Relaxed structures from a DFT study of the bcc W(110) / 7 atomic planes of N-terminated rock-salt TiN(111) / bcc Mo(110) junction

They can include metastable forms and reference structures, such as a clean host or a free molecule. Learned potentials proposed many of the starting structures, and made any amorphous part.

The stack (Mo49N36Ti27W49), relaxed in r2SCAN under constraints:
161
Lattice="5.218 0 0 -2.4111 13.4403 0 0 0 42" pbc="T T F"
W 3.793 0.672 6.5
W 0.943 2.016 6.5
W 3.311 3.36 6.5
W 0.461 4.704 6.5
W 2.829 6.048 6.5
W -0.022 7.392 6.5
W 2.346 8.736 6.5
W -0.504 10.08 6.5
W 1.864 11.424 6.5
W -0.986 12.768 6.5
W 0 0 8.752
W 2.368 1.344 8.752
W -0.482 2.688 8.752
W 1.886 4.032 8.752
W -0.964 5.376 8.752
W 1.403 6.72 8.752
W -1.447 8.064 8.752
W 0.921 9.408 8.752
W -1.929 10.752 8.752
W 0.439 12.096 8.752
W 3.813 0.656 10.997
W 0.953 2.004 10.997
W 3.305 3.355 10.994
W 0.45 4.706 10.995
W 2.812 6.054 11.002
W -0.039 7.403 11.001
W 2.336 8.746 11.004
W -0.503 10.086 11.01
W 1.876 11.423 11.012
W -0.965 12.76 11.005
W 2.438 1.342 13.234
W -0.442 2.682 13.213
W 4.175 5.385 13.234
W 1.32 6.727 13.232
W 3.706 8.062 13.246
W 1.856 4.035 13.25
W 0.889 9.394 13.27
W -1.917 10.738 13.281
W 0.493 12.089 13.276
W -2.336 13.436 13.256
W 4.213 0.888 15.54
W 2.058 8.413 15.544
W -0.615 9.886 15.54
W 1.908 11.351 15.531
W -0.791 12.833 15.514
W 1.778 2.379 15.605
W -0.671 3.947 15.581
W 2.021 5.457 15.584
W -0.542 6.944 15.559
N 0.816 0.947 16.764
N 3.542 2.521 16.779
N 1.028 4.023 16.822
N 3.709 5.501 16.847
N -1.47 8.418 16.847
N 1.107 9.879 16.833
N -1.553 11.363 16.815
N 1.017 12.857 16.788
N 1.134 6.968 16.855
Ti 2.652 0.982 18.025
Ti 0.076 2.483 18.051
Ti 2.73 3.98 18.093
Ti 0.163 5.469 18.118
Ti 2.803 6.943 18.131
Ti 0.203 8.422 18.134
Ti 2.814 9.904 18.116
Ti 0.208 11.403 18.082
Ti 2.829 12.914 18.053
N 4.39 0.976 19.217
N 1.815 2.467 19.232
N 1.956 11.426 19.243
N -0.648 12.921 19.223
N 4.468 3.962 19.262
N 1.9 5.454 19.287
N -0.678 6.948 19.303
N 1.95 8.437 19.297
N -0.654 9.931 19.273
Ti 0.912 0.969 20.469
Ti 3.55 2.459 20.475
Ti 0.985 3.96 20.489
Ti 3.639 5.461 20.502
Ti 1.065 6.954 20.508
Ti 3.691 8.454 20.506
Ti 1.085 9.946 20.493
Ti -1.527 11.423 20.479
Ti 1.089 12.916 20.467
N 2.654 0.977 21.701
N 0.077 2.468 21.718
N 2.725 3.96 21.743
N 0.216 11.434 21.724
N 2.83 12.927 21.703
N 0.159 5.454 21.768
N 2.801 6.948 21.779
N 0.21 8.444 21.772
N 2.825 9.94 21.751
Ti 4.392 0.977 22.897
Ti 1.816 2.452 22.919
Ti 4.469 3.938 22.94
Ti -0.641 9.957 22.945
Ti 1.974 11.457 22.908
Ti -0.635 12.941 22.888
Ti 1.903 5.437 22.975
Ti -0.675 6.939 22.988
Ti 1.957 8.45 22.97
N 0.86 0.958 24.122
N 3.501 2.431 24.135
N 1.11 9.992 24.146
N -1.533 11.477 24.131
N 1.054 12.94 24.122
N 0.957 3.918 24.158
N 3.643 5.419 24.186
N 1.118 6.966 24.19
N -1.476 8.493 24.169
Mo 2.547 0.978 25.387
Mo -0.024 2.478 25.365
Mo 2.657 3.993 25.371
Mo 0.161 5.541 25.356
Mo 2.898 7.042 25.384
Mo 0.312 8.529 25.412
Mo 2.868 10.009 25.407
Mo 0.194 11.475 25.403
Mo 2.753 12.945 25.401
Mo 0.694 1.179 27.708
Mo 3.063 2.523 27.707
Mo 0.157 3.873 27.701
Mo 2.442 5.234 27.734
Mo -0.45 6.579 27.723
Mo 1.909 7.92 27.696
Mo -0.923 9.263 27.673
Mo 1.488 10.609 27.665
Mo -1.31 11.953 27.673
Mo 1.102 13.283 27.696
Mo 2.034 0.502 29.923
Mo 4.403 1.849 29.923
Mo 1.551 3.198 29.931
Mo 3.917 4.55 29.933
Mo 1.053 5.904 29.933
Mo 3.405 7.253 29.935
Mo 0.549 8.589 29.928
Mo 2.924 9.924 29.919
Mo 0.085 11.259 29.918
Mo 2.465 12.599 29.92
Mo 0.594 1.185 32.148
Mo 2.962 2.529 32.148
Mo 0.112 3.873 32.148
Mo 2.48 5.218 32.148
Mo -0.37 6.562 32.148
Mo 1.998 7.906 32.148
Mo -0.852 9.25 32.148
Mo 1.516 10.594 32.148
Mo -1.335 11.938 32.148
Mo 1.033 13.282 32.148
Mo 2.019 0.513 34.377
Mo 4.387 1.857 34.377
Mo 1.537 3.201 34.377
Mo 3.905 4.545 34.377
Mo 1.055 5.89 34.377
Mo 3.423 7.234 34.377
Mo 0.573 8.578 34.377
Mo 2.941 9.922 34.377
Mo 0.091 11.266 34.377
Mo 2.458 12.61 34.377

The stack (Mo49N36Ti27W49), relaxed in r2SCAN under constraints:
161
Lattice="5.218 0 0 -2.4111 13.4403 0 0 0 42" pbc="T T F"
W 3.793 0.672 6.5
W 0.943 2.016 6.5
W 3.311 3.36 6.5
W 0.461 4.704 6.5
W 2.829 6.048 6.5
W -0.022 7.392 6.5
W 2.346 8.736 6.5
W -0.504 10.08 6.5
W 1.864 11.424 6.5
W -0.986 12.768 6.5
W 0 0 8.752
W 2.368 1.344 8.752
W -0.482 2.688 8.752
W 1.886 4.032 8.752
W -0.964 5.376 8.752
W 1.403 6.72 8.752
W -1.447 8.064 8.752
W 0.921 9.408 8.752
W -1.929 10.752 8.752
W 0.439 12.096 8.752
W 3.808 0.669 11.011
W 0.965 2.005 11.003
W 3.329 3.343 10.997
W 0.465 4.694 10.997
W 2.821 6.046 10.994
W -0.033 7.395 10.998
W 2.33 8.743 11.002
W -0.519 10.091 11.001
W 1.857 11.433 11.006
W -0.982 12.772 11.011
W 1.95 4.027 13.223
W -0.941 5.372 13.221
W 3.689 8.074 13.232
W 0.842 9.414 13.235
W 2.429 1.337 13.272
W -0.405 2.686 13.251
W 1.356 6.725 13.251
W 3.232 10.748 13.252
W 0.417 12.082 13.275
W -2.388 13.429 13.282
W 3.879 0.638 15.529
W 1.19 2.127 15.515
W 1.623 11.13 15.543
W -1.055 12.608 15.54
W 3.849 3.621 15.567
W 1.418 5.122 15.601
W -1.064 6.68 15.583
W 1.613 8.171 15.581
W -0.964 9.658 15.555
N 0.43 0.66 16.81
N 3.011 2.16 16.784
N 0.439 3.695 16.776
N 3.158 5.249 16.805
N 0.631 6.733 16.836
N 0.714 9.677 16.849
N -1.9 11.137 16.839
N 0.674 12.609 16.827
N 3.298 8.213 16.85
Ti 2.209 0.709 18.077
Ti -0.382 2.209 18.065
Ti 2.254 3.707 18.057
Ti -0.326 5.199 18.083
Ti 2.325 6.696 18.115
Ti -0.249 8.183 18.117
Ti 2.384 9.667 18.117
Ti -0.218 11.153 18.114
Ti 2.397 12.646 18.099
N 3.949 0.714 19.244
N 1.359 2.209 19.242
N 3.995 3.702 19.247
N 1.424 5.194 19.26
N -1.143 6.688 19.275
N 1.493 8.183 19.282
N -1.098 9.678 19.282
N 1.521 11.17 19.27
N -1.081 12.663 19.255
Ti 0.464 0.718 20.482
Ti 3.1 2.214 20.478
Ti 0.525 3.706 20.483
Ti 3.169 5.194 20.491
Ti 0.596 6.689 20.498
Ti 3.234 8.185 20.497
Ti 0.641 9.675 20.493
Ti -1.965 11.177 20.491
Ti 0.649 12.673 20.486
N 2.207 0.72 21.728
N -0.371 2.213 21.73
N 2.277 3.705 21.742
N 2.367 9.682 21.75
N -0.234 11.173 21.74
N 2.386 12.665 21.732
N -0.296 5.197 21.752
N 2.339 6.693 21.757
N -0.252 8.19 21.756
Ti 3.958 0.715 22.919
Ti 1.387 2.205 22.927
Ti 1.488 8.189 22.95
Ti -1.115 9.691 22.937
Ti 1.501 11.187 22.929
Ti -1.094 12.673 22.925
Ti 4.037 3.697 22.951
Ti 1.458 5.191 22.963
Ti -1.131 6.688 22.956
N 0.427 0.7 24.137
N 3.239 8.226 24.148
N 0.604 9.716 24.138
N 3.198 11.191 24.133
N 0.596 12.662 24.132
N 3.097 2.184 24.152
N 0.558 3.682 24.176
N 3.244 5.217 24.182
N 0.647 6.732 24.165
Mo 2.12 0.747 25.366
Mo 4.798 2.257 25.374
Mo 2.299 3.793 25.358
Mo -0.189 5.285 25.39
Mo 2.434 6.767 25.412
Mo -0.225 8.249 25.405
Mo 2.327 9.723 25.401
Mo -0.321 11.202 25.397
Mo 2.285 12.685 25.382
Mo -0.057 0.75 27.706
Mo 2.25 2.103 27.706
Mo 4.537 3.463 27.738
Mo 1.649 4.806 27.721
Mo 4.011 6.147 27.695
Mo 1.184 7.49 27.674
Mo 3.598 8.835 27.669
Mo 0.798 10.175 27.68
Mo -2.009 11.505 27.699
Mo 0.387 12.844 27.708
Mo 1.287 0.076 29.924
Mo 3.653 1.425 29.933
Mo 0.8 2.778 29.935
Mo 3.153 4.133 29.936
Mo 0.288 5.48 29.937
Mo 2.652 6.815 29.929
Mo -0.19 8.15 29.921
Mo 2.189 9.485 29.921
Mo -0.65 10.826 29.923
Mo 1.725 12.169 29.924
Mo 5.065 0.756 32.15
Mo 2.215 2.1 32.15
Mo 4.583 3.444 32.15
Mo 1.733 4.788 32.15
Mo 4.1 6.132 32.15
Mo 1.25 7.476 32.15
Mo 3.618 8.82 32.15
Mo 0.768 10.164 32.15
Mo 3.136 11.508 32.15
Mo 0.286 12.852 32.15
Mo 1.272 0.084 34.379
Mo 3.64 1.428 34.379
Mo 0.79 2.772 34.379
Mo 3.158 4.116 34.379
Mo 0.308 5.46 34.379
Mo 2.675 6.804 34.379
Mo -0.175 8.148 34.379
Mo 2.193 9.492 34.379
Mo -0.657 10.836 34.379
Mo 1.711 12.18 34.379

The stack (Mo49N36Ti27W49), relaxed in r2SCAN under constraints:
161
Lattice="5.218 0 0 -2.4111 13.4403 0 0 0 42" pbc="T T F"
W 3.793 0.672 6.5
W 0.943 2.016 6.5
W 3.311 3.36 6.5
W 0.461 4.704 6.5
W 2.829 6.048 6.5
W -0.022 7.392 6.5
W 2.346 8.736 6.5
W -0.504 10.08 6.5
W 1.864 11.424 6.5
W -0.986 12.768 6.5
W 0 0 8.752
W 2.368 1.344 8.752
W -0.482 2.688 8.752
W 1.886 4.032 8.752
W -0.964 5.376 8.752
W 1.403 6.72 8.752
W -1.447 8.064 8.752
W 0.921 9.408 8.752
W -1.929 10.752 8.752
W 0.439 12.096 8.752
W 3.793 0.676 11.016
W 0.954 2.012 11.016
W 3.329 3.348 11.007
W 0.478 4.686 10.998
W 2.835 6.038 10.995
W -0.026 7.391 10.988
W 2.337 8.74 10.994
W -0.52 10.086 11.001
W 1.846 11.435 11.001
W -0.997 12.778 11.007
W -0.898 5.372 13.217
W 1.429 6.715 13.21
W 3.73 8.068 13.247
W 0.846 9.418 13.231
W 3.21 10.757 13.23
W 2.379 1.332 13.288
W -0.428 2.683 13.282
W 1.962 4.031 13.253
W 0.375 12.089 13.253
W 2.773 13.424 13.279
W 3.703 0.517 15.542
W 1.003 1.983 15.532
W 3.528 3.47 15.52
W 0.935 4.965 15.544
W -1.246 12.487 15.546
W 3.706 6.474 15.584
W 1.246 8.01 15.582
W -1.271 9.52 15.577
W 1.381 11.009 15.556
N 0.136 3.51 16.84
N 2.759 5.028 16.822
N 0.237 6.565 16.847
N 0.215 0.524 16.874
N 2.773 2.012 16.861
N 2.947 8.079 16.879
N 0.418 9.557 16.887
N 3.066 11.024 16.884
N 0.454 12.488 16.878
Ti 3.681 0.536 18.269
Ti 1.071 2.032 18.265
Ti 3.689 3.532 18.257
Ti 1.106 5.041 18.261
Ti 3.756 6.548 18.279
Ti 1.191 8.039 18.285
Ti -1.38 9.522 18.287
Ti 1.255 11.003 18.281
Ti -1.342 12.485 18.274
N 1.946 0.549 19.404
N 4.554 2.042 19.4
N 1.954 3.536 19.398
N -0.632 5.027 19.4
N 2.015 6.519 19.409
N -0.551 8.014 19.42
N 2.096 9.509 19.424
N -0.484 11.003 19.419
N 2.14 12.496 19.411
Ti 0.209 0.549 20.6
Ti 2.823 2.043 20.595
Ti 0.223 3.53 20.594
Ti 2.855 5.018 20.599
Ti 0.279 6.51 20.607
Ti 2.926 8.003 20.613
Ti 0.353 9.499 20.613
Ti 2.992 10.998 20.611
Ti 0.399 12.494 20.608
N 3.692 0.549 21.868
N 1.089 2.04 21.872
N 3.705 3.529 21.88
N 1.112 5.022 21.889
N 3.748 6.515 21.896
N 1.176 8.009 21.893
N -1.392 9.505 21.887
N 1.249 11.001 21.878
N -1.339 12.496 21.871
Ti 1.953 0.541 23.067
Ti 4.563 2.032 23.072
Ti 1.959 3.531 23.086
Ti -0.639 5.028 23.1
Ti 1.995 6.526 23.115
Ti -0.579 8.021 23.107
Ti 2.074 9.519 23.089
Ti -0.494 11.012 23.084
Ti 2.143 12.497 23.073
N 0.251 0.53 24.26
N 2.841 2.003 24.264
N 0.207 3.488 24.275
N 2.801 4.984 24.298
N 0.223 6.507 24.314
N 2.907 8.04 24.308
N 0.367 9.534 24.284
N 3.028 11.023 24.268
N 0.447 12.502 24.261
Mo 3.764 0.516 25.523
Mo 1.109 1.991 25.524
Mo 3.663 3.462 25.528
Mo 1.014 4.943 25.528
Mo 3.672 6.428 25.492
Mo 1.182 7.934 25.482
Mo -1.329 9.47 25.495
Mo 1.337 10.978 25.493
Mo -1.245 12.476 25.512
Mo 0.184 0.17 27.818
Mo 2.599 1.501 27.8
Mo -0.2 2.842 27.794
Mo 2.207 4.184 27.805
Mo -0.628 5.525 27.826
Mo 1.11 9.574 27.826
Mo -1.788 10.927 27.83
Mo 0.588 12.274 27.828
Mo 1.728 6.862 27.852
Mo -1.171 8.21 27.854
Mo 4.033 0.848 30.046
Mo 1.195 2.187 30.046
Mo 3.573 3.522 30.048
Mo 2.094 11.6 30.047
Mo -0.755 12.946 30.048
Mo 0.728 4.857 30.057
Mo 3.088 6.194 30.063
Mo 0.222 7.544 30.058
Mo 2.579 8.899 30.057
Mo -0.273 10.251 30.053
Mo 0.243 0.165 32.274
Mo 2.611 1.509 32.274
Mo -0.239 2.853 32.274
Mo 2.129 4.197 32.274
Mo -0.721 5.541 32.274
Mo 1.647 6.885 32.274
Mo -1.204 8.229 32.274
Mo 1.164 9.573 32.274
Mo -1.686 10.918 32.274
Mo 0.682 12.262 32.274
Mo 4.036 0.837 34.503
Mo 1.186 2.181 34.503
Mo 3.554 3.525 34.503
Mo 0.704 4.869 34.503
Mo 3.072 6.213 34.503
Mo 0.222 7.557 34.503
Mo 2.589 8.901 34.503
Mo -0.261 10.245 34.503
Mo 2.107 11.59 34.503
Mo -0.743 12.934 34.503

The stack (Mo49N36Ti27W48), relaxed in r2SCAN under constraints:
160
Lattice="5.218 0 0 -2.4111 13.4403 0 0 0 42" pbc="T T F"
W 3.793 0.672 6.5
W 0.943 2.016 6.5
W 3.311 3.36 6.5
W 0.461 4.704 6.5
W 2.829 6.048 6.5
W -0.022 7.392 6.5
W 2.346 8.736 6.5
W -0.504 10.08 6.5
W 1.864 11.424 6.5
W -0.986 12.768 6.5
W 0 0 8.752
W 2.368 1.344 8.752
W -0.482 2.688 8.752
W 1.886 4.032 8.752
W -0.964 5.376 8.752
W 1.403 6.72 8.752
W -1.447 8.064 8.752
W 0.921 9.408 8.752
W -1.929 10.752 8.752
W 0.439 12.096 8.752
W 3.797 0.676 11.022
W 0.956 2.006 11.007
W 3.305 3.363 10.998
W 0.452 4.697 11.003
W 2.814 6.045 11.002
W -0.038 7.399 10.993
W 2.337 8.745 10.996
W -0.501 10.085 10.999
W 1.877 11.427 11.002
W -0.972 12.762 11.001
W -0.459 2.686 13.233
W 4.183 5.381 13.244
W 1.327 6.733 13.216
W 3.714 8.06 13.231
W -2.313 13.432 13.247
W 2.41 1.342 13.277
W 1.87 4.025 13.287
W 0.9 9.395 13.254
W -1.904 10.738 13.262
W 0.504 12.089 13.253
W -0.49 7.004 15.52
W 2.107 8.445 15.519
W -0.57 9.932 15.514
W 1.949 11.386 15.489
W -0.681 12.879 15.53
W 4.456 0.951 15.559
W -0.618 3.919 15.581
W 2.099 5.51 15.552
N 1.13 12.932 16.735
N 0.952 0.969 16.766
N 3.663 2.518 16.767
N 1.079 4.074 16.767
N 3.78 5.555 16.792
N 1.177 7.019 16.832
N -1.417 8.465 16.819
N 1.16 9.922 16.8
N -1.501 11.402 16.784
Ti 2.697 1.071 17.877
Ti 0.236 2.495 17.874
Ti 2.789 3.963 17.907
Ti 0.226 5.512 18.026
Ti 0.276 11.461 18.028
Ti -2.315 12.931 18.015
Ti 2.861 6.974 18.088
Ti 0.269 8.469 18.103
Ti 2.878 9.947 18.075
N 4.477 1.015 19.15
N 1.924 2.514 19.167
N -0.663 3.997 19.171
N 1.974 5.478 19.204
N -0.583 9.98 19.232
N 2.019 11.451 19.22
N -0.565 12.971 19.163
N -0.615 6.99 19.259
N 2.018 8.474 19.251
Ti 1.003 1.007 20.404
Ti 3.658 2.506 20.4
Ti 1.076 4.005 20.42
Ti 3.703 5.499 20.447
Ti -1.444 11.465 20.439
Ti 1.154 12.959 20.407
Ti 1.131 6.998 20.463
Ti -1.466 8.489 20.462
Ti 1.16 9.976 20.456
N 2.743 1.022 21.631
N 0.16 2.51 21.632
N -2.303 12.972 21.642
N 2.805 3.997 21.66
N 0.229 5.486 21.689
N 2.869 6.983 21.72
N 0.281 8.482 21.724
N 2.9 9.978 21.709
N 0.295 11.477 21.677
Ti 4.478 1.027 22.817
Ti 1.886 2.501 22.82
Ti -0.683 3.972 22.849
Ti -0.546 12.995 22.837
Ti 1.973 5.463 22.891
Ti -0.598 6.968 22.914
Ti 2.039 8.476 22.922
Ti -0.561 9.995 22.895
Ti 2.053 11.501 22.855
N 0.942 1.017 24.058
N 3.571 2.475 24.063
N 1.013 3.959 24.084
N 3.7 5.451 24.112
N 1.172 6.976 24.133
N -1.38 8.518 24.128
N 1.21 10.031 24.099
N -1.434 11.522 24.077
N 1.148 12.997 24.066
Mo 2.632 1.024 25.333
Mo 0.043 2.514 25.313
Mo 2.712 4.021 25.305
Mo 0.195 5.559 25.311
Mo 2.935 7.083 25.315
Mo 0.309 11.524 25.346
Mo 2.858 12.992 25.34
Mo 0.414 8.571 25.36
Mo 2.981 10.053 25.357
Mo 0.873 1.279 27.647
Mo 3.257 2.62 27.649
Mo 0.379 3.964 27.642
Mo -0.744 9.361 27.624
Mo 1.657 10.706 27.608
Mo -1.142 12.053 27.609
Mo 1.275 13.388 27.627
Mo 2.669 5.321 27.661
Mo -0.244 6.675 27.679
Mo 2.1 8.016 27.652
Mo 2.222 0.599 29.864
Mo 4.593 1.944 29.864
Mo 1.742 3.293 29.869
Mo 4.109 4.643 29.876
Mo 1.25 5.997 29.876
Mo 3.599 7.35 29.877
Mo 0.738 8.692 29.874
Mo 3.109 10.026 29.864
Mo 0.269 11.361 29.859
Mo 2.649 12.698 29.861
Mo 0.784 1.283 32.09
Mo 3.152 2.627 32.09
Mo 0.302 3.971 32.09
Mo 2.67 5.315 32.09
Mo -0.181 6.659 32.09
Mo 2.187 8.003 32.09
Mo -0.663 9.347 32.09
Mo 1.705 10.691 32.09
Mo -1.145 12.035 32.09
Mo 1.223 13.379 32.09
Mo 2.209 0.611 34.32
Mo 4.577 1.955 34.32
Mo 1.727 3.299 34.32
Mo 4.095 4.643 34.32
Mo 1.245 5.987 34.32
Mo 3.612 7.331 34.32
Mo 0.762 8.675 34.32
Mo 3.13 10.019 34.32
Mo 0.28 11.363 34.32
Mo 2.648 12.707 34.32

One of the parted halves (W50), relaxed in r2SCAN with the first 20 atoms held:
50
Lattice="5.218 0 0 -2.4111 13.4403 0 0 0 42" pbc="T T F"
W 3.793 0.672 6.5
W 0.943 2.016 6.5
W 3.311 3.36 6.5
W 0.461 4.704 6.5
W 2.829 6.048 6.5
W -0.022 7.392 6.5
W 2.346 8.736 6.5
W -0.504 10.08 6.5
W 1.864 11.424 6.5
W -0.986 12.768 6.5
W 0 0 8.752
W 2.368 1.344 8.752
W -0.482 2.688 8.752
W 1.886 4.032 8.752
W -0.964 5.376 8.752
W 1.403 6.72 8.752
W -1.447 8.064 8.752
W 0.921 9.408 8.752
W -1.929 10.752 8.752
W 0.439 12.096 8.752
W 3.793 0.672 11.004
W 0.943 2.016 11.004
W 3.311 3.36 11.004
W 0.461 4.704 11.004
W 2.828 6.048 11.004
W -0.022 7.392 11.004
W 2.346 8.736 11.004
W -0.504 10.08 11.004
W 1.864 11.424 11.004
W -0.986 12.768 11.004
W 0 0 13.259
W 2.368 1.344 13.26
W -0.482 2.688 13.26
W 1.886 4.032 13.259
W -0.964 5.376 13.259
W 1.403 6.72 13.259
W -1.447 8.064 13.259
W 0.921 9.408 13.259
W -1.929 10.752 13.259
W 0.439 12.096 13.259
W 3.793 0.672 15.434
W 0.942 2.017 15.434
W 3.311 3.36 15.434
W 0.46 4.705 15.434
W 2.829 6.048 15.434
W -0.022 7.393 15.434
W 2.346 8.736 15.434
W -0.504 10.08 15.434
W 1.864 11.424 15.434
W -0.987 12.768 15.434

One of the parted halves (Mo49N36Ti27), relaxed in r2SCAN with the first 20 atoms held:
112
Lattice="5.218 0 0 -2.4111 13.4403 0 0 0 42" pbc="T T F"
Mo 0.594 1.185 32.148
Mo 2.962 2.529 32.148
Mo 0.112 3.873 32.148
Mo 2.48 5.218 32.148
Mo -0.37 6.562 32.148
Mo 1.998 7.906 32.148
Mo -0.852 9.25 32.148
Mo 1.516 10.594 32.148
Mo -1.335 11.938 32.148
Mo 1.033 13.282 32.148
Mo 2.019 0.513 34.377
Mo 4.387 1.857 34.377
Mo 1.537 3.201 34.377
Mo 3.905 4.545 34.377
Mo 1.055 5.89 34.377
Mo 3.423 7.234 34.377
Mo 0.573 8.578 34.377
Mo 2.941 9.922 34.377
Mo 0.091 11.266 34.377
Mo 2.458 12.61 34.377
N 1.022 1.043 17.028
N 3.653 2.538 17.036
N 1.067 4.029 17.045
N -1.471 8.498 17.046
N 1.159 9.992 17.035
N -1.43 11.489 17.026
N 1.199 12.986 17.024
N 3.701 5.519 17.052
N 1.116 7.008 17.052
Ti 2.756 1.05 17.779
Ti 0.167 2.543 17.787
Ti 2.797 4.036 17.796
Ti 0.212 5.53 17.803
Ti 2.845 7.024 17.802
Ti 0.26 8.518 17.794
Ti 2.892 10.013 17.784
Ti 0.304 11.506 17.776
Ti -2.284 12.998 17.775
N 4.501 1.033 19.316
N 1.919 2.526 19.331
N -0.662 4.015 19.344
N 2.018 8.485 19.344
N -0.573 9.982 19.327
N 2.053 11.477 19.313
N -0.54 12.975 19.309
N 1.974 5.503 19.354
N -0.611 6.992 19.355
Ti 1.008 1.024 20.442
Ti 3.643 2.517 20.445
Ti 1.165 9.998 20.447
Ti -1.437 11.487 20.437
Ti 1.185 12.976 20.44
Ti 1.061 4.018 20.456
Ti 3.703 5.52 20.466
Ti 1.131 7.018 20.468
Ti -1.454 8.508 20.463
N 2.751 1.027 21.693
N 0.17 2.52 21.709
N 2.815 4.011 21.725
N 0.241 5.502 21.736
N 2.875 6.998 21.73
N 0.285 8.498 21.718
N 2.905 9.993 21.704
N 0.307 11.484 21.691
N -2.288 12.975 21.686
Ti 4.487 1.016 22.892
Ti 1.918 2.499 22.91
Ti -0.652 3.996 22.933
Ti 1.995 5.498 22.945
Ti -0.592 7.002 22.934
Ti 2.034 8.499 22.916
Ti -0.562 10.004 22.897
Ti 2.052 11.496 22.884
Ti -0.552 12.976 22.881
N 0.95 0.996 24.129
N 3.602 2.48 24.145
N 1.178 10.032 24.136
N -1.462 11.51 24.127
N 1.134 12.973 24.123
N 1.062 3.979 24.162
N 3.745 5.498 24.181
N 1.209 7.04 24.179
N -1.404 8.547 24.153
Mo 2.636 1.028 25.382
Mo 0.08 2.54 25.364
Mo 2.768 4.068 25.37
Mo 0.277 5.613 25.358
Mo 3 7.099 25.411
Mo 0.367 8.576 25.419
Mo 2.919 10.045 25.406
Mo 0.25 11.511 25.402
Mo 2.821 12.982 25.399
Mo 0.695 1.182 27.71
Mo 3.047 2.528 27.704
Mo 0.13 3.879 27.706
Mo 2.427 5.232 27.737
Mo -0.453 6.572 27.713
Mo 1.913 7.915 27.685
Mo -0.908 9.263 27.666
Mo 1.51 10.613 27.664
Mo -1.29 11.954 27.679
Mo 1.114 13.283 27.703
Mo 2.036 0.503 29.923
Mo 4.403 1.852 29.926
Mo 1.551 3.201 29.935
Mo 3.913 4.554 29.935
Mo 1.044 5.907 29.935
Mo 3.397 7.254 29.933
Mo 0.547 8.587 29.922
Mo 2.925 9.922 29.914
Mo 0.089 11.257 29.916
Mo 2.47 12.598 29.921

One of the parted halves (N36Ti27W49), relaxed in r2SCAN with the first 20 atoms held:
112
Lattice="5.218 0 0 -2.4111 13.4403 0 0 0 42" pbc="T T F"
W 3.793 0.672 6.5
W 0.943 2.016 6.5
W 3.311 3.36 6.5
W 0.461 4.704 6.5
W 2.829 6.048 6.5
W -0.022 7.392 6.5
W 2.346 8.736 6.5
W -0.504 10.08 6.5
W 1.864 11.424 6.5
W -0.986 12.768 6.5
W 0 0 8.752
W 2.368 1.344 8.752
W -0.482 2.688 8.752
W 1.886 4.032 8.752
W -0.964 5.376 8.752
W 1.403 6.72 8.752
W -1.447 8.064 8.752
W 0.921 9.408 8.752
W -1.929 10.752 8.752
W 0.439 12.096 8.752
W 3.817 0.656 10.999
W 0.957 2.001 10.998
W 3.308 3.353 10.995
W 0.451 4.705 10.995
W 2.814 6.053 11.002
W -0.039 7.402 11.002
W 2.333 8.746 11.004
W -0.505 10.087 11.01
W 1.876 11.424 11.013
W -0.964 12.761 11.007
W 2.44 1.343 13.239
W -0.436 2.682 13.215
W 1.871 4.032 13.247
W 4.183 5.383 13.241
W 1.321 6.728 13.235
W 3.702 8.064 13.244
W 0.881 9.397 13.268
W -1.926 10.738 13.282
W 0.486 12.089 13.281
W -2.338 13.437 13.262
W 4.171 0.856 15.531
W -0.647 9.864 15.547
W 1.884 11.331 15.537
W -0.811 12.809 15.52
W 1.705 2.346 15.601
W 4.467 3.899 15.589
W 1.947 5.419 15.592
W -0.604 6.911 15.569
W 2.012 8.39 15.551
N 0.771 0.904 16.773
N 3.474 2.463 16.785
N 0.953 3.984 16.82
N 3.638 5.47 16.841
N 3.696 8.4 16.848
N 1.063 9.861 16.837
N -1.59 11.342 16.823
N 0.98 12.829 16.8
N 1.073 6.946 16.853
Ti 2.604 0.938 18.068
Ti 0.018 2.441 18.067
Ti 2.665 3.942 18.087
Ti 0.095 5.44 18.115
Ti 2.742 6.922 18.127
Ti 0.146 8.403 18.132
Ti 2.76 9.882 18.121
Ti 0.162 11.376 18.103
Ti 2.784 12.881 18.084
N 4.349 0.943 19.258
N 1.765 2.439 19.259
N 4.411 3.932 19.277
N 1.841 5.422 19.295
N -0.741 6.917 19.312
N 1.886 8.408 19.313
N -0.712 9.899 19.301
N 1.907 11.389 19.283
N -0.691 12.884 19.268
Ti 0.875 0.928 20.521
Ti 3.519 2.426 20.523
Ti 0.944 3.925 20.542
Ti -1.572 11.387 20.537
Ti 1.047 12.878 20.524
Ti 3.582 5.425 20.555
Ti 0.998 6.919 20.557
Ti 3.631 8.407 20.558
Ti 1.034 9.899 20.555
N 2.617 0.947 21.636
N 0.035 2.436 21.642
N 2.795 12.897 21.643
N 2.671 3.925 21.656
N 0.091 5.415 21.672
N 2.725 6.911 21.685
N 0.137 8.41 21.688
N 2.761 9.906 21.678
N 0.169 11.401 21.661
Ti 4.382 0.916 23.189
Ti 1.796 2.409 23.192
Ti 4.427 3.902 23.203
Ti 1.839 5.395 23.214
Ti -0.749 6.889 23.223
Ti 1.88 8.382 23.223
Ti -0.707 9.874 23.217
Ti 1.924 11.368 23.206
Ti -0.662 12.862 23.195
N 0.892 0.93 23.94
N 3.525 2.418 23.943
N 1.068 12.881 23.944
N 0.94 3.908 23.954
N 3.573 5.402 23.964
N 0.986 6.898 23.971
N 3.615 8.396 23.973
N 1.027 9.894 23.967
N -1.562 11.389 23.954
